Relaxed structures: I4/mmm ZrH2(112) on Pnna GeAsSe(001)

6 cells of ZrH2(112) on 2 of GeAsSe(001), with [11-1] along [100]; the film is strained by +2.7% and +1.9% in the plane and −2.4% along its normal. The learned potential PET-MAD placed the film on the substrate, for up to three pairs of terminations. DFT then relaxed up to 6 Å on each side of the interface, with the rest of the substrate held and the rest of the film rigid, and the same atoms of each slab alone.

The interface (32 As, 32 Ge, 84 H, 32 Se and 42 Zr atoms), relaxed in r2SCAN+rVV10:
222
Lattice="10.1823 0 0 0 10.1889 0 0 0 48" pbc="T T F"
Se 4.739 1.583 7.377
Se 9.83 1.583 7.377
Se 2.9 8.609 7.375
Se 7.992 8.609 7.375
As 2.148 4.232 7.653
As 7.239 4.232 7.653
As 0.402 5.965 7.652
As 5.493 5.965 7.652
Ge 3.823 0 8.86
Ge 8.914 0 8.86
Ge 1.03 2.556 9.051
Ge 6.122 2.556 9.051
Ge 1.521 7.64 9.053
Ge 6.612 7.64 9.053
Ge 3.821 5.096 9.256
Ge 8.912 5.096 9.256
As 2.145 0.879 10.452
As 7.237 0.879 10.452
As 0.406 9.315 10.457
As 5.497 9.315 10.457
Se 4.718 3.491 10.731
Se 9.809 3.491 10.731
Se 2.925 6.698 10.731
Se 8.016 6.698 10.731
Se 2.181 3.502 13.354
Se 7.272 3.502 13.354
Se 0.365 6.687 13.354
Se 5.456 6.687 13.354
As 4.691 0.873 13.589
As 9.783 0.873 13.589
As 2.945 9.316 13.589
As 8.037 9.316 13.589
Ge 1.273 5.094 14.84
Ge 6.364 5.094 14.84
Ge 3.595 2.547 15.016
Ge 8.687 2.547 15.016
Ge 4.041 7.642 15.016
Ge 9.133 7.642 15.016
Ge 1.273 0 15.191
Ge 6.364 0 15.191
As 4.691 4.222 16.442
As 9.783 4.222 16.442
As 2.945 5.967 16.442
As 8.037 5.967 16.442
Se 2.181 1.592 16.677
Se 7.272 1.592 16.677
Se 0.365 8.597 16.677
Se 5.456 8.597 16.677
Se 4.726 1.592 19.276
Se 9.818 1.592 19.276
Se 2.91 8.597 19.276
Se 8.002 8.597 19.276
As 2.146 4.222 19.511
As 7.237 4.222 19.511
As 0.4 5.967 19.511
As 5.491 5.967 19.511
Ge 3.818 0 20.762
Ge 8.909 0 20.762
Ge 1.05 2.547 20.937
Ge 6.141 2.547 20.937
Ge 1.496 7.642 20.937
Ge 6.587 7.642 20.937
Ge 3.818 5.094 21.113
Ge 8.909 5.094 21.113
As 2.146 0.873 22.364
As 7.237 0.873 22.364
As 0.4 9.316 22.364
As 5.491 9.316 22.364
Se 4.726 3.502 22.599
Se 9.818 3.502 22.599
Se 2.91 6.687 22.599
Se 8.002 6.687 22.599
Se 0.394 6.332 25.039
Se 2.631 3.614 25.168
Se 7.173 3.71 25.321
As 2.991 9.458 25.328
As 9.724 0.923 25.45
As 8.085 9.273 25.471
Se 5.719 7.017 25.677
As 4.988 0.588 25.806
Ge 3.444 7.263 26.514
Ge 9.253 7.43 26.577
Ge 8.598 2.611 26.838
Ge 1.756 5.228 26.793
Ge 1.282 0.041 26.92
Ge 3.94 2.571 26.851
Ge 6.377 5.159 27.042
Ge 6.48 9.426 27.458
Se 2.084 1.819 28.293
As 9.775 4.101 28.37
As 8.28 6.029 28.365
Se 0.33 8.49 28.442
As 4.683 4.235 28.507
Se 7.397 1.477 28.621
Se 3.878 8.306 28.704
As 2.193 5.151 29.951
Zr 5.629 2.651 30.648
Zr 2.121 7.744 30.604
H 0.435 1.359 30.743
H 3.906 1.374 30.749
Zr 8.892 2.582 30.722
H 7.267 3.904 30.652
H 7.213 9.066 30.688
H 0.327 6.681 30.819
H 7.147 6.657 30.813
Zr 8.86 7.791 30.751
Zr 5.495 7.874 30.83
Zr 2.191 2.563 30.88
H 0.423 8.905 30.948
H 0.403 3.58 31.041
H 3.919 3.58 31.043
H 3.869 6.767 31.01
H 3.788 8.943 31.014
H 7.226 1.504 31.066
Zr 0.417 5.209 32.205
Zr 3.806 5.217 32.231
H 5.539 3.934 32.306
H 8.887 3.943 32.314
Zr 7.197 5.19 32.265
H 8.891 6.461 32.316
Zr 0.438 0.088 32.372
Zr 3.855 0.123 32.4
Zr 7.237 0.08 32.382
H 8.938 1.33 32.398
H 5.523 1.356 32.386
H 2.095 6.519 32.382
H 5.51 6.471 32.359
H 2.124 9.02 32.38
H 8.913 9.042 32.391
H 5.535 9.071 32.444
H 2.137 1.285 32.455
H 2.123 3.924 32.455
H 0.381 1.412 34.034
H 7.179 1.417 34.022
H 0.378 3.923 33.967
H 3.788 3.922 33.981
H 7.177 3.926 33.98
H 0.375 6.464 33.961
H 3.777 6.482 33.972
H 7.17 6.465 33.985
Zr 2.083 7.718 34.046
Zr 8.875 7.726 34.044
H 0.38 8.967 34.021
H 3.773 8.965 34.029
H 7.177 8.979 34.048
H 3.794 1.429 34.052
Zr 2.097 2.67 34.069
Zr 5.498 2.665 34.052
Zr 8.88 2.661 34.055
Zr 5.485 7.733 34.08
H 2.006 3.947 35.65
H 5.401 3.947 35.65
H 8.795 3.947 35.65
H 2.006 9.041 35.65
H 5.401 9.041 35.65
H 8.795 9.041 35.65
Zr 0.309 0.101 35.652
Zr 3.703 0.101 35.652
Zr 7.097 0.101 35.652
H 2.006 1.349 35.65
H 5.4 1.349 35.65
H 8.794 1.349 35.65
Zr 0.309 5.195 35.652
Zr 3.703 5.195 35.652
Zr 7.097 5.195 35.652
H 2.006 6.444 35.65
H 5.4 6.444 35.65
H 8.794 6.444 35.65
Zr 1.921 2.646 37.243
Zr 5.315 2.646 37.243
Zr 8.709 2.646 37.243
Zr 1.921 7.741 37.243
Zr 5.315 7.741 37.243
Zr 8.709 7.741 37.243
H 0.231 1.367 37.276
H 3.625 1.367 37.276
H 7.019 1.367 37.276
H 0.231 3.928 37.275
H 3.625 3.928 37.275
H 7.019 3.928 37.275
H 0.231 6.461 37.276
H 3.625 6.461 37.276
H 7.019 6.461 37.276
H 0.231 9.022 37.275
H 3.625 9.022 37.275
H 7.019 9.022 37.275
H 1.875 1.276 38.838
H 5.269 1.276 38.838
H 8.663 1.276 38.838
H 1.876 4.014 38.838
H 5.27 4.014 38.838
H 8.664 4.014 38.838
H 1.875 6.371 38.838
H 5.269 6.371 38.838
H 8.663 6.371 38.838
H 1.876 9.109 38.838
H 5.27 9.109 38.838
H 8.664 9.109 38.838
Zr 0.177 0.097 38.984
Zr 3.572 0.097 38.984
Zr 6.966 0.097 38.984
Zr 0.177 5.191 38.984
Zr 3.572 5.191 38.984
Zr 6.966 5.191 38.984
Zr 1.853 2.643 40.212
Zr 5.247 2.643 40.212
Zr 8.641 2.643 40.212
Zr 1.853 7.737 40.212
Zr 5.247 7.737 40.212
Zr 8.641 7.737 40.212
H 0.161 1.468 40.628
H 3.555 1.468 40.628
H 6.949 1.468 40.628
H 0.159 3.819 40.628
H 3.553 3.819 40.628
H 6.947 3.819 40.628
H 0.161 6.563 40.628
H 3.555 6.563 40.628
H 6.949 6.563 40.628
H 0.159 8.913 40.628
H 3.553 8.913 40.628
H 6.947 8.913 40.628

The strained slab of I4/mmm ZrH2(112) alone (84 H and 42 Zr atoms), relaxed in r2SCAN+rVV10:
126
Lattice="10.1823 0 0 0 10.1889 0 0 0 23.04" pbc="T T F"
H 0.53 1.476 6.589
H 3.924 1.476 6.589
H 7.318 1.476 6.589
H 0.53 3.841 6.589
H 3.924 3.841 6.589
H 7.318 3.841 6.589
H 0.53 6.57 6.589
H 3.924 6.57 6.589
H 7.318 6.57 6.589
H 0.53 8.936 6.589
H 3.924 8.936 6.589
H 7.318 8.936 6.589
Zr 2.234 2.659 6.915
Zr 5.628 2.659 6.915
Zr 9.022 2.659 6.915
Zr 2.234 7.753 6.915
Zr 5.628 7.753 6.915
Zr 9.022 7.753 6.915
Zr 0.502 0.111 8.172
Zr 3.896 0.111 8.172
Zr 7.29 0.111 8.172
Zr 0.502 5.206 8.172
Zr 3.896 5.206 8.172
Zr 7.29 5.206 8.172
H 2.2 1.292 8.322
H 5.594 1.292 8.322
H 8.988 1.292 8.322
H 2.2 4.025 8.322
H 5.594 4.025 8.322
H 8.988 4.025 8.322
H 2.2 6.387 8.322
H 5.594 6.387 8.322
H 8.988 6.387 8.322
H 2.2 9.119 8.322
H 5.594 9.119 8.322
H 8.988 9.119 8.322
H 0.46 1.378 9.893
H 3.854 1.378 9.893
H 7.248 1.378 9.893
Zr 2.156 2.659 9.921
Zr 5.55 2.659 9.921
Zr 8.944 2.659 9.921
H 0.46 3.939 9.893
H 3.854 3.939 9.893
H 7.248 3.939 9.893
H 0.46 6.472 9.893
H 3.854 6.472 9.893
H 7.248 6.472 9.893
Zr 2.156 7.753 9.921
Zr 5.55 7.753 9.921
Zr 8.944 7.753 9.921
H 0.46 9.033 9.893
H 3.854 9.033 9.893
H 7.248 9.033 9.893
Zr 0.414 0.111 11.525
Zr 3.808 0.111 11.525
Zr 7.202 0.111 11.525
H 2.111 1.36 11.523
H 5.505 1.36 11.523
H 8.899 1.36 11.523
H 2.111 3.957 11.523
H 5.505 3.957 11.523
H 8.899 3.957 11.523
Zr 0.414 5.206 11.525
Zr 3.808 5.206 11.525
Zr 7.202 5.206 11.525
H 2.111 6.454 11.523
H 5.505 6.454 11.523
H 8.899 6.454 11.523
H 2.111 9.052 11.523
H 5.505 9.052 11.523
H 8.899 9.052 11.523
H 0.335 1.377 13.149
H 3.729 1.377 13.149
H 7.124 1.377 13.149
Zr 2.026 2.657 13.116
Zr 5.42 2.657 13.116
Zr 8.814 2.657 13.116
H 0.336 3.938 13.148
H 3.73 3.938 13.148
H 7.124 3.938 13.148
H 0.335 6.472 13.149
H 3.729 6.472 13.149
H 7.124 6.472 13.149
Zr 2.026 7.751 13.116
Zr 5.42 7.751 13.116
Zr 8.814 7.751 13.116
H 0.336 9.032 13.148
H 3.73 9.032 13.148
H 7.124 9.032 13.148
H 1.98 1.287 14.711
H 5.374 1.287 14.711
H 8.768 1.287 14.711
H 1.981 4.025 14.711
H 5.375 4.025 14.711
H 8.769 4.025 14.711
H 1.98 6.381 14.711
H 5.374 6.381 14.711
H 8.768 6.381 14.711
H 1.981 9.119 14.711
H 5.375 9.119 14.711
H 8.769 9.119 14.711
Zr 0.282 0.107 14.857
Zr 3.676 0.107 14.857
Zr 7.071 0.107 14.857
Zr 0.282 5.202 14.857
Zr 3.676 5.202 14.857
Zr 7.071 5.202 14.857
Zr 1.958 2.653 16.085
Zr 5.352 2.653 16.085
Zr 8.746 2.653 16.085
Zr 1.958 7.748 16.085
Zr 5.352 7.748 16.085
Zr 8.746 7.748 16.085
H 0.266 1.479 16.501
H 3.66 1.479 16.501
H 7.054 1.479 16.501
H 0.264 3.829 16.5
H 3.658 3.829 16.5
H 7.052 3.829 16.5
H 0.266 6.573 16.501
H 3.66 6.573 16.501
H 7.054 6.573 16.501
H 0.264 8.924 16.5
H 3.658 8.924 16.5
H 7.052 8.924 16.5
